Relaxed structures from a DFT study of these cases:
- an N vacancy with added 2 H near the interface of SiO2 on GaN(1-100)
- an N vacancy near the interface of SiO2 on GaN(1-100)

They can include metastable forms and reference structures, such as a clean host or a free molecule. Learned potentials proposed many of the starting structures, and made any amorphous part.

A periodic cell (Ga80H6N79O70Si35, charge +3), relaxed in r2SCAN:
270
Lattice="12.7344 0 0 0 10.3688 0 -0.7418 0.9081 25.2844" pbc="T T T"
N 10.893 4.684 0.432
Ga 10.914 2.711 0.583
N 4.574 4.833 0.62
Ga 10.942 7.92 0.635
Ga 1.402 8.034 0.603
N 10.861 9.871 0.643
N 1.472 10.022 0.596
Ga 1.411 2.786 0.67
N 7.711 4.603 0.699
N 1.4 4.739 0.665
Ga 7.748 8.008 0.677
Ga 4.599 2.877 0.787
Ga 4.557 8.057 0.791
N 4.63 10.008 0.822
Ga 7.74 2.69 0.935
N 7.707 9.975 0.896
Ga 12.529 0.229 1.475
Ga 9.338 5.353 1.537
Ga 12.486 5.415 1.457
N 12.521 2.177 1.573
Ga 6.171 5.421 1.635
Ga 2.973 5.474 1.579
N 9.351 7.3 1.623
N 12.556 7.365 1.588
Ga 9.356 0.2 1.707
Ga 2.994 0.277 1.677
N 9.414 2.144 1.725
N 2.989 2.227 1.68
N 2.93 7.414 1.675
N 6.167 7.363 1.676
Ga 6.157 0.26 1.821
N 6.119 2.198 1.829
Ga 12.523 2.82 3.399
N 2.981 4.808 3.438
N 9.358 4.77 3.425
N 12.517 4.782 3.354
Ga 9.363 7.968 3.444
Ga 12.542 8.005 3.406
N 12.539 9.968 3.375
Ga 9.385 2.818 3.507
Ga 2.978 2.853 3.487
N 6.162 4.8 3.495
Ga 2.952 8.025 3.487
Ga 6.17 7.998 3.498
N 9.364 9.924 3.526
N 2.978 9.981 3.501
Ga 6.161 2.851 3.591
N 6.162 9.946 3.609
Ga 1.364 0.253 4.348
Ga 1.362 5.43 4.321
Ga 10.958 5.42 4.327
Ga 7.782 0.231 4.432
Ga 10.975 0.226 4.358
Ga 4.554 0.251 4.436
N 1.368 2.207 4.385
N 10.976 2.181 4.418
Ga 4.558 5.444 4.383
Ga 7.779 5.421 4.372
N 1.365 7.381 4.416
N 4.554 7.388 4.422
N 7.774 7.365 4.414
N 10.97 7.369 4.391
N 4.549 2.204 4.461
N 7.788 2.188 4.452
Ga 1.378 2.847 6.201
Ga 10.958 2.841 6.221
N 1.377 4.802 6.205
N 4.574 4.805 6.248
N 7.777 4.794 6.241
N 10.956 4.796 6.211
Ga 1.383 8.03 6.224
Ga 4.571 8.029 6.234
Ga 7.767 8.021 6.222
Ga 10.971 8.021 6.207
N 1.383 9.984 6.22
N 10.965 9.973 6.231
Ga 7.781 2.841 6.254
Ga 4.571 2.852 6.256
N 4.564 9.977 6.278
N 7.774 9.97 6.281
Ga -0.192 0.256 7.127
Ga 2.967 0.261 7.13
Ga 6.168 0.256 7.144
Ga 9.375 0.257 7.13
Ga -0.201 5.442 7.13
Ga 2.967 5.439 7.119
Ga 6.181 5.44 7.134
Ga 9.373 5.429 7.131
N 9.378 7.381 7.144
N -0.199 2.208 7.175
N 2.965 2.211 7.156
N 6.179 2.21 7.175
N 9.376 2.209 7.196
N -0.183 7.394 7.219
N 2.97 7.392 7.189
N 6.167 7.391 7.171
Ga 9.346 8.045 8.921
Ga -0.201 2.867 8.972
Ga 2.994 2.862 8.952
Ga 6.188 2.865 8.979
Ga 9.352 2.864 9.007
N -0.203 4.823 9.019
N 2.97 4.818 8.992
N 6.191 4.818 9.004
N 9.377 4.812 9.015
Ga 3.016 8.05 8.987
Ga 6.168 8.044 8.978
Ga -0.163 8.054 9.028
N -0.191 9.994 9.007
N 2.978 9.989 8.994
N 6.166 9.99 8.997
N 9.368 9.994 9.002
N 1.393 2.208 9.88
N 4.587 2.215 9.881
Ga 7.785 5.435 9.925
Ga 10.946 5.424 9.947
Ga 1.392 5.459 9.902
Ga 4.582 5.46 9.868
N 7.788 7.394 9.884
N 10.966 7.384 9.943
Ga 1.406 10.626 9.88
Ga 4.574 10.631 9.893
Ga 7.75 10.66 9.872
Ga 10.954 10.67 9.856
N 7.766 2.241 9.969
N 10.955 2.241 9.97
N 4.572 7.416 9.981
N 1.434 7.412 10.072
Ga 10.644 8.164 11.588
Ga 1.444 2.845 11.652
Ga 4.6 2.881 11.667
N 4.582 4.838 11.692
Ga 7.742 8.078 11.653
N 4.545 9.994 11.734
N 7.737 10.017 11.698
N 10.934 10.014 11.741
Ga 10.941 2.837 11.797
Ga 7.731 2.882 11.806
N 7.812 4.823 11.803
N 1.385 4.855 11.758
Ga 1.806 8.118 11.81
Ga 4.658 8.064 11.814
N 1.426 9.961 11.768
N 10.918 4.834 11.858
N 3.005 2.263 12.565
N 6.263 7.369 12.637
Ga -0.179 10.548 12.579
Ga 9.284 10.664 12.644
N -0.12 2.126 12.666
N 6.129 2.189 12.734
N 9.351 2.209 12.696
Ga 3.036 5.426 12.685
Ga 6.17 5.41 12.662
N 9.326 7.469 12.725
Ga 6.144 10.605 12.68
Ga -0.187 5.032 12.778
Ga 3.032 10.672 12.768
Ga 9.319 5.463 12.862
N 3.1 7.388 13.101
H -0.396 7.268 13.484
H 9.357 2.494 13.681
Si 2.978 2.901 14.216
O 2.87 4.484 14.193
O 6.031 4.469 14.199
O 6.061 9.589 14.195
O 9.24 9.835 14.234
H 2.85 10.276 14.219
Si 0.132 2.637 14.342
Si 6.326 8.019 14.284
Si 9.161 8.245 14.334
Si 5.843 2.892 14.354
O -0.225 4.207 14.373
O -0.301 9.533 14.376
O 9.371 5.206 14.646
Si 12.008 7.962 14.83
O 1.623 2.276 14.855
O 4.361 2.403 14.852
O 5.176 7.091 14.936
O 7.775 7.683 14.937
Si 3.61 7.516 14.953
H 12.242 10.266 15.022
O 11.907 1.62 15.168
O 10.468 7.794 15.171
O 6.81 2.227 15.419
O 3.684 8.96 15.696
O 2.805 6.489 15.889
O 0.091 7.255 15.961
O 10.212 3.268 16.102
Si 9.362 4.654 16.17
Si 11.264 2.177 16.584
O 7.914 4.177 16.679
Si 7.263 2.719 16.904
O 10.674 0.864 17.285
O 8.154 1.449 17.28
O 9.923 5.644 17.314
Si 3.919 9.206 17.319
O -0.292 2.875 17.405
Si 2.836 6.419 17.547
Si 0.136 7.551 17.601
O 0.444 9.142 17.565
O 2.807 10.336 17.65
O 3.663 7.739 17.972
O 5.318 9.654 17.998
O 6.178 2.948 18.051
O 1.312 6.57 18.083
Si 9.346 1.006 18.231
O 3.5 5.093 18.166
O 11.514 7.299 18.39
Si 1.451 10.032 18.484
Si 10.169 6.441 18.714
O 0.742 1.009 18.937
Si 0.372 2.571 18.861
O 1.647 3.494 18.942
O 9.043 9.97 18.871
O 8.934 7.419 19.076
O 9.611 2.254 19.224
Si 3.099 4.008 19.334
O 4.103 2.757 19.436
Si 5.699 2.533 19.541
Si 5.659 9.828 19.616
O 1.832 9.071 19.69
O 6.075 1.001 19.849
Si 8.561 8.793 19.856
O 12.064 2.92 20.021
O 10.446 5.521 20.019
O 6.945 8.916 20.038
Si 10.633 2.341 20.493
O 4.323 9.542 20.507
O 6.377 3.405 20.727
O 3.057 4.667 20.795
O 3.279 7.214 20.843
Si 2.921 8.769 20.84
O 10.827 0.816 20.941
O 8.143 5.31 21.176
O 5.436 5.792 21.195
O 9.443 8.948 21.222
Si 9.727 4.999 21.389
O 9.993 3.401 21.52
Si 6.656 4.774 21.542
Si 3.838 5.876 21.504
O 12.075 8.936 21.778
Si 10.704 9.819 21.805
O 2.077 9.118 22.157
O 10.342 5.674 22.754
Si 0.591 9.258 22.799
O 3.458 5.813 23.086
O 0.317 10.848 23.11
O 6.655 4.669 23.165
O 10.527 10.367 23.31
O 2.638 0.881 23.836
O 8.223 11.031 23.813
O 8.269 6.579 23.945
O 5.44 11.07 23.881
Si 9.873 6.431 24.117
O 5.624 6.821 24.129
Si 1.102 1.276 24.247
Si 6.887 5.844 24.246
O 0.554 8.4 24.163
Si 9.759 1.01 24.273
O 10.123 2.571 24.36
O 0.79 2.838 24.358
Si 4.03 6.626 24.351
O 10.45 7.89 24.366
Si 6.875 1.166 24.532
Si 4.04 1.298 24.488
O 4.088 2.894 24.535
O 3.468 8.105 24.514
H 7.067 8.712 24.457
O 6.983 2.739 24.656
H 0.689 5.989 24.984

A periodic cell (Ga80H6N79O70Si35, charge +3), relaxed in r2SCAN:
270
Lattice="12.7344 0 0 0 10.3688 0 -0.7418 0.9081 25.2844" pbc="T T T"
N 10.894 4.716 0.415
Ga 10.906 2.741 0.588
N 4.573 4.853 0.641
Ga 10.932 7.949 0.645
Ga 1.391 8.058 0.626
N 10.852 9.902 0.635
N 1.463 10.046 0.611
Ga 1.404 2.812 0.685
N 7.714 4.623 0.697
N 1.397 4.764 0.678
Ga 7.738 8.03 0.69
Ga 4.592 2.896 0.804
Ga 4.55 8.077 0.805
N 4.618 10.029 0.829
Ga 7.732 2.711 0.947
N 7.696 9.998 0.901
Ga 12.518 0.254 1.488
Ga 9.336 5.378 1.542
Ga 12.482 5.44 1.469
N 12.509 2.204 1.577
Ga 2.968 5.496 1.599
N 9.344 7.325 1.629
N 12.542 7.39 1.598
Ga 9.347 0.223 1.714
Ga 2.986 0.298 1.693
N 2.98 2.248 1.691
N 9.408 2.168 1.728
Ga 6.172 5.44 1.653
N 2.921 7.436 1.686
N 6.161 7.383 1.69
Ga 6.147 0.28 1.832
N 6.112 2.219 1.839
Ga 12.511 2.842 3.409
N 9.35 4.792 3.428
N 12.507 4.804 3.36
Ga 12.53 8.026 3.423
N 12.528 9.99 3.381
Ga 9.375 2.839 3.515
Ga 2.968 2.873 3.501
N 2.971 4.829 3.45
N 6.155 4.82 3.507
Ga 2.943 8.045 3.505
Ga 6.16 8.016 3.518
Ga 9.352 7.988 3.459
N 9.353 9.945 3.528
N 2.969 10.001 3.511
Ga 6.151 2.871 3.604
N 6.151 9.965 3.614
Ga 10.948 5.44 4.341
Ga 1.352 5.451 4.337
Ga 7.771 0.248 4.44
Ga 10.963 0.245 4.368
Ga 1.353 0.272 4.36
N 1.356 2.227 4.39
N 10.964 2.201 4.421
Ga 7.771 5.442 4.388
Ga 4.548 5.463 4.401
N 1.354 7.401 4.428
N 4.542 7.407 4.439
N 7.766 7.385 4.43
N 10.958 7.389 4.403
Ga 4.546 0.269 4.45
N 4.539 2.222 4.468
N 7.779 2.207 4.456
Ga 1.366 2.865 6.21
Ga 10.944 2.858 6.228
N 1.365 4.82 6.214
N 10.944 4.814 6.219
Ga 1.372 8.046 6.245
Ga 7.759 8.035 6.247
Ga 10.957 8.036 6.227
N 1.372 10.001 6.226
N 10.951 9.99 6.235
Ga 4.559 2.87 6.266
Ga 7.769 2.858 6.262
N 4.558 4.823 6.262
N 7.766 4.812 6.253
Ga 4.552 8.043 6.261
N 4.556 9.992 6.285
N 7.759 9.985 6.282
Ga -0.204 0.272 7.134
Ga 2.961 0.274 7.138
Ga 9.357 0.269 7.133
Ga 9.363 5.45 7.148
Ga 2.95 5.462 7.141
Ga 6.165 5.456 7.15
Ga 12.522 5.46 7.145
Ga 6.159 0.269 7.158
N -0.212 2.224 7.174
N 2.953 2.227 7.158
N 6.168 2.224 7.178
N 9.361 2.223 7.196
N -0.196 7.412 7.231
N 2.951 7.413 7.221
N 6.153 7.406 7.184
N 9.37 7.399 7.172
Ga -0.216 2.886 8.972
Ga 2.979 2.885 8.953
Ga 6.173 2.875 8.985
Ga 9.336 2.881 9.006
N -0.214 4.837 9.028
N 2.945 4.839 9.012
N 6.168 4.829 9.017
N 9.367 4.829 9.03
Ga 9.36 8.047 8.972
Ga 2.975 8.056 9.044
Ga 6.15 8.054 8.998
N -0.203 10.01 9.009
N 2.98 10 8.993
N 6.16 10.002 9.008
N 9.341 9.999 8.992
Ga -0.178 8.06 9.052
Ga 10.915 10.675 9.831
N 1.381 2.227 9.871
N 4.571 2.229 9.881
Ga 7.766 5.447 9.926
Ga 1.365 5.492 9.936
Ga 4.558 5.479 9.888
N 7.77 7.4 9.888
Ga 1.415 10.643 9.857
Ga 4.569 10.64 9.904
Ga 7.744 10.661 9.891
N 7.751 2.245 9.969
N 10.935 2.25 9.952
Ga 10.944 5.454 9.961
N 4.555 7.429 9.998
N 10.965 7.408 9.988
N 1.397 7.437 10.127
Ga 1.442 2.891 11.634
Ga 4.577 2.898 11.663
N 4.548 4.856 11.717
Ga 7.756 8.075 11.655
Ga 10.853 8.122 11.731
N 1.436 9.988 11.746
N 4.549 10.004 11.743
N 7.744 10.019 11.726
N 10.895 10.033 11.707
Ga 7.709 2.872 11.804
Ga 10.906 2.854 11.772
N 7.782 4.814 11.803
N 1.356 4.877 11.793
Ga 4.601 8.071 11.833
N 10.924 4.829 11.866
Ga 1.551 8.095 11.966
Ga -0.197 10.646 12.313
N -0.144 2.142 12.589
N 2.988 2.272 12.55
N 6.25 7.385 12.643
N 6.102 2.202 12.734
N 9.331 2.194 12.692
Ga 3.005 5.445 12.733
Ga 6.147 5.431 12.658
N 9.332 7.424 12.678
Ga 6.139 10.606 12.686
Ga 9.301 10.64 12.672
Ga 3.016 10.678 12.738
Ga 9.312 5.435 12.805
Ga -0.202 5.008 12.863
O -0.319 7.937 13.04
N 3.071 7.428 13.122
H 9.344 2.52 13.66
Si 2.922 2.875 14.206
O 2.772 4.459 14.22
O 5.994 4.498 14.209
O 6.149 9.607 14.221
O 9.423 9.724 14.236
H 2.852 10.27 14.186
Si 0.08 2.491 14.299
Si 5.797 2.919 14.334
Si 6.352 8.024 14.286
Si 9.219 8.147 14.275
O -0.296 4.036 14.389
H -0.233 6.014 14.487
O 9.409 4.931 14.586
Si 12.088 7.425 14.596
O 1.585 2.161 14.796
O 4.325 2.421 14.849
Si 3.597 7.6 14.926
O 7.819 7.639 14.918
O 5.165 7.158 14.965
O 10.516 7.478 15.041
O 11.776 1.545 15.099
O 6.792 2.27 15.389
O 3.683 9.036 15.707
O 2.731 6.585 15.829
O 0.115 8.04 15.835
Si 9.416 4.498 16.118
O 10.503 3.385 16.469
H 10.097 6.596 16.478
Si 11.418 2.058 16.612
O 8.029 4.081 16.759
Si 7.245 2.665 16.885
O 9.821 5.882 17.11
O 8.142 1.381 17.185
O 0.067 2.47 17.306
Si 3.868 9.268 17.33
O 10.678 0.895 17.411
Si 2.694 6.547 17.48
Si 0.044 7.94 17.497
O 2.749 10.386 17.685
O 1.14 6.824 17.888
O 0.261 9.477 17.869
O 6.168 2.941 18.016
O 3.589 7.798 17.959
O 3.303 5.215 18.133
O 11.371 7.464 18.146
O 5.256 9.698 18.053
Si 9.281 1.004 18.227
Si 10.141 6.607 18.736
Si 1.487 10.159 18.677
O 8.987 9.944 18.819
Si 0.432 2.562 18.891
O 1.506 3.705 19.079
O 8.842 7.453 19.105
O 9.35 2.207 19.303
O 4.033 2.867 19.305
Si 3.023 4.125 19.323
O 1.023 1.147 19.372
Si 5.619 2.607 19.503
O 11.849 2.949 19.703
O 1.879 9.044 19.732
Si 5.596 9.9 19.662
O 5.979 1.084 19.867
O 10.456 5.596 19.933
Si 8.495 8.858 19.884
O 6.896 9.002 20.092
Si 10.533 2.357 20.414
O 4.306 9.61 20.603
O 6.301 3.5 20.67
O 3.135 4.715 20.805
O 10.845 0.861 20.898
O 3.307 7.256 20.91
Si 2.928 8.799 20.922
O 8.158 5.332 21.111
O 5.478 5.894 21.231
O 9.433 9.005 21.204
Si 9.741 5.059 21.352
O 10.042 3.473 21.465
Si 6.664 4.826 21.523
Si 3.88 5.919 21.547
O 12.058 8.977 21.779
Si 10.7 9.879 21.791
O 2.052 9.146 22.21
O 10.344 5.758 22.701
Si 0.56 9.288 22.829
O 6.701 4.685 23.139
O 3.47 5.811 23.115
O 0.29 10.876 23.136
O 10.502 10.436 23.28
O 2.62 0.91 23.844
O 8.203 11.063 23.816
O 8.268 6.597 23.925
O 5.422 11.093 23.886
Si 9.872 6.473 24.105
O 5.625 6.819 24.127
Si 6.894 5.852 24.245
O 0.514 8.421 24.184
Si 9.737 1.051 24.277
Si 1.088 1.303 24.267
O 10.093 2.614 24.354
O 0.773 2.866 24.368
Si 4.034 6.636 24.378
O 10.427 7.94 24.356
Si 6.854 1.192 24.542
Si 4.024 1.322 24.499
O 4.072 2.918 24.545
O 3.473 8.118 24.525
H 7.051 8.726 24.469
O 6.953 2.765 24.664
H 0.688 6.015 24.997

A periodic cell (Ga80H6N79O70Si35, charge +3), relaxed in r2SCAN:
270
Lattice="12.7344 0 0 0 10.3688 0 -0.7418 0.9081 25.2844" pbc="T T T"
N 10.867 4.707 0.516
Ga 10.889 2.734 0.622
Ga 1.389 2.788 0.644
N 1.372 4.743 0.649
N 4.56 4.833 0.577
Ga 10.922 7.936 0.636
Ga 1.385 8.036 0.596
N 10.84 9.892 0.64
N 1.453 10.021 0.576
N 7.701 4.619 0.718
Ga 7.737 8.011 0.669
Ga 4.583 2.877 0.759
Ga 4.538 8.053 0.752
N 4.612 10.007 0.799
Ga 7.722 2.698 0.925
N 7.689 9.974 0.89
Ga 12.513 0.236 1.47
Ga 12.477 5.429 1.482
Ga 2.958 5.475 1.545
N 12.509 2.184 1.566
Ga 6.144 5.429 1.623
Ga 9.312 5.373 1.58
N 9.334 7.317 1.625
N 2.919 7.414 1.647
N 6.147 7.369 1.649
N 12.54 7.38 1.579
Ga 9.332 0.21 1.708
Ga 2.977 0.281 1.655
N 2.97 2.232 1.65
N 9.384 2.153 1.734
Ga 6.136 0.265 1.804
N 6.096 2.204 1.807
Ga 12.505 2.828 3.394
N 2.963 4.814 3.404
N 9.332 4.778 3.442
N 12.499 4.789 3.357
Ga 9.34 7.983 3.444
Ga 12.52 8.018 3.4
N 12.517 9.979 3.364
Ga 9.357 2.828 3.512
Ga 2.958 2.86 3.461
N 6.139 4.806 3.474
Ga 2.937 8.03 3.461
Ga 6.151 8.008 3.474
N 9.341 9.936 3.52
N 2.957 9.987 3.477
Ga 6.137 2.858 3.572
N 6.141 9.955 3.59
Ga 1.345 0.261 4.332
Ga 1.35 5.44 4.302
Ga 10.937 5.431 4.327
Ga 7.758 0.239 4.422
Ga 10.952 0.236 4.351
Ga 4.532 0.259 4.414
N 1.353 2.213 4.363
N 4.525 2.21 4.436
N 7.756 2.196 4.441
N 10.954 2.19 4.404
Ga 7.748 5.434 4.365
Ga 4.536 5.452 4.355
N 1.35 7.389 4.386
N 4.538 7.396 4.391
N 7.747 7.376 4.401
N 10.946 7.379 4.376
Ga 7.755 2.85 6.242
Ga 10.93 2.849 6.208
Ga 1.356 2.855 6.179
Ga 4.546 2.861 6.232
N 1.36 4.809 6.174
N 4.555 4.811 6.213
N 7.748 4.801 6.224
N 10.926 4.802 6.195
Ga 1.361 8.038 6.198
Ga 4.552 8.038 6.206
Ga 7.749 8.03 6.214
Ga 10.938 8.03 6.195
N 1.357 9.992 6.198
N 10.934 9.981 6.216
N 4.543 9.986 6.254
N 7.753 9.979 6.266
Ga 2.941 0.271 7.101
Ga 6.148 0.262 7.115
Ga 9.351 0.263 7.131
Ga 12.512 0.262 7.11
N 2.945 2.219 7.129
N 12.513 2.214 7.142
Ga 9.344 5.446 7.11
Ga 2.951 5.454 7.079
Ga 6.153 5.45 7.103
Ga 12.513 5.452 7.093
N 2.958 7.405 7.138
N 9.347 7.397 7.141
N 6.151 2.216 7.158
N 9.345 2.216 7.177
N 6.145 7.399 7.153
N 12.523 7.401 7.171
Ga -0.237 2.872 8.94
Ga 2.957 2.873 8.924
N 2.962 4.822 8.938
Ga 2.973 8.062 8.942
Ga 9.35 8.059 8.943
Ga 6.164 2.87 8.96
Ga 9.333 2.864 8.991
N -0.223 4.828 8.967
N 6.162 4.821 8.975
N 9.341 4.816 8.986
Ga -0.204 8.044 8.992
Ga 6.151 8.043 8.964
N -0.232 9.994 8.977
N 2.952 10.011 8.968
N 6.151 9.991 8.971
N 9.337 10.012 8.999
N 1.365 2.217 9.845
Ga 1.38 5.496 9.826
Ga 4.553 5.471 9.822
Ga 1.345 10.636 9.835
Ga 4.564 10.64 9.811
N 4.559 2.219 9.868
N 10.926 2.243 9.932
Ga 7.749 5.449 9.866
Ga 10.93 5.471 9.865
N 1.433 7.441 9.943
N 4.542 7.423 9.933
N 7.763 7.398 9.887
N 10.914 7.418 9.924
Ga 7.728 10.662 9.86
Ga 10.933 10.655 9.894
N 7.729 2.248 9.962
Ga 1.331 2.924 11.6
Ga 4.581 2.902 11.643
Ga 10.93 2.88 11.749
N 4.564 4.844 11.656
N 1.376 4.87 11.656
Ga 7.759 8.085 11.655
Ga 10.951 8.098 11.726
N 1.366 9.987 11.744
N 4.532 9.99 11.713
N 7.688 10.017 11.698
N 10.946 10.017 11.747
Ga 7.716 2.862 11.804
N 7.771 4.823 11.793
N 10.907 4.85 11.774
Ga 4.553 8.035 11.754
Ga 1.461 8.06 11.789
Ga 2.947 10.782 12.303
O -0.151 7.337 12.358
N 2.942 2.283 12.523
Ga 9.344 5.585 12.533
N -0.181 2.223 12.609
N 9.335 2.205 12.648
Ga -0.188 5.43 12.645
Ga 2.969 5.426 12.586
Ga 6.125 5.397 12.647
N 6.2 7.368 12.591
Ga 9.316 10.641 12.584
Ga 6.123 10.603 12.669
N 6.088 2.182 12.754
N 9.345 7.501 12.773
Ga -0.224 10.6 12.777
N 3.028 7.419 13.005
H 9.369 2.45 13.64
H 11.684 6.69 14.014
O 2.937 4.521 14.142
Si 0.018 2.847 14.237
Si 2.887 2.932 14.181
O -0.103 4.444 14.192
O 6.012 4.447 14.202
Si 6.205 7.942 14.227
O 5.79 9.529 14.211
O 9.008 9.892 14.197
H -0.138 10.024 14.202
Si 5.759 2.877 14.373
Si 9.056 8.318 14.383
O 1.496 2.354 14.761
O 4.254 2.364 14.813
Si 3.449 7.475 14.751
O 5.013 7.062 14.901
O 7.638 7.681 14.893
H 4.554 9.491 15.002
O 11.598 2.1 15.091
O 10.086 5.344 15.261
Si 11.096 6.629 15.323
O 6.623 2.178 15.51
O 10.185 7.954 15.451
O 3.716 9.084 15.5
O 2.481 6.695 15.756
O 8.228 3.947 16.337
O 12.214 6.692 16.432
Si 11.489 2.159 16.713
Si 9.628 4.62 16.675
Si 7.399 2.655 16.846
O 10.683 3.498 17.076
O 8.249 1.341 17.159
O 0.243 2.339 17.281
Si 3.838 9.197 17.291
O 10.776 0.867 17.354
Si 2.656 6.432 17.406
O 2.621 10.209 17.513
O 0.292 9.007 17.615
O 3.66 7.668 17.735
O 9.617 5.735 17.808
Si -0.092 7.441 17.809
O 3.31 5.043 17.873
O 5.211 9.686 17.952
O 6.583 3.156 18.128
Si 9.382 0.901 18.206
O 1.245 6.586 18.157
Si 1.363 9.851 18.504
O 11.424 7.361 18.835
O 9.04 9.827 18.784
Si 0.541 2.344 18.881
O 1.743 3.335 19.139
O 0.862 0.802 19.243
O 4.295 2.945 19.207
Si 3.151 4.069 19.197
Si 10.099 6.487 19.163
O 9.463 2.063 19.335
Si 5.852 2.652 19.486
O 8.831 7.376 19.575
O 1.935 8.827 19.583
Si 5.597 9.944 19.57
O 6.118 1.083 19.652
O 11.987 2.847 19.69
Si 8.478 8.89 19.982
O 6.851 9.032 20.052
O 10.556 5.485 20.326
Si 10.675 2.239 20.415
O 4.232 9.799 20.444
O 3.197 4.883 20.573
O 6.397 3.333 20.84
Si 2.967 8.822 20.826
O 11.046 0.751 20.862
O 3.648 7.392 20.917
O 5.616 5.777 21.171
O 9.314 9.211 21.335
O 8.265 5.08 21.363
Si 4.024 5.944 21.449
O 10.189 3.237 21.577
Si 6.728 4.695 21.644
Si 9.843 4.818 21.612
O 12.007 8.874 21.836
Si 10.717 9.874 21.836
O 2.019 9.11 22.074
Si 0.565 9.23 22.792
O 10.416 5.487 22.983
O 3.56 5.796 23.006
O 0.323 10.824 23.084
O 6.589 4.664 23.254
O 10.568 10.494 23.308
O 2.628 0.871 23.811
O 8.217 11.032 23.808
O 8.283 6.549 23.935
O 5.43 11.063 23.865
O 5.64 6.869 24.141
Si 1.09 1.263 24.227
Si 9.877 6.407 24.206
O 0.573 8.382 24.157
Si 9.735 1.06 24.287
O 0.769 2.826 24.333
Si 6.884 5.869 24.281
Si 4.042 6.625 24.309
O 10.053 2.628 24.386
O 10.433 7.889 24.37
H 7.106 8.725 24.45
Si 6.862 1.156 24.528
Si 4.027 1.294 24.469
O 4.071 2.89 24.506
O 3.449 8.095 24.468
O 6.972 2.726 24.658
H 0.644 6.005 24.971
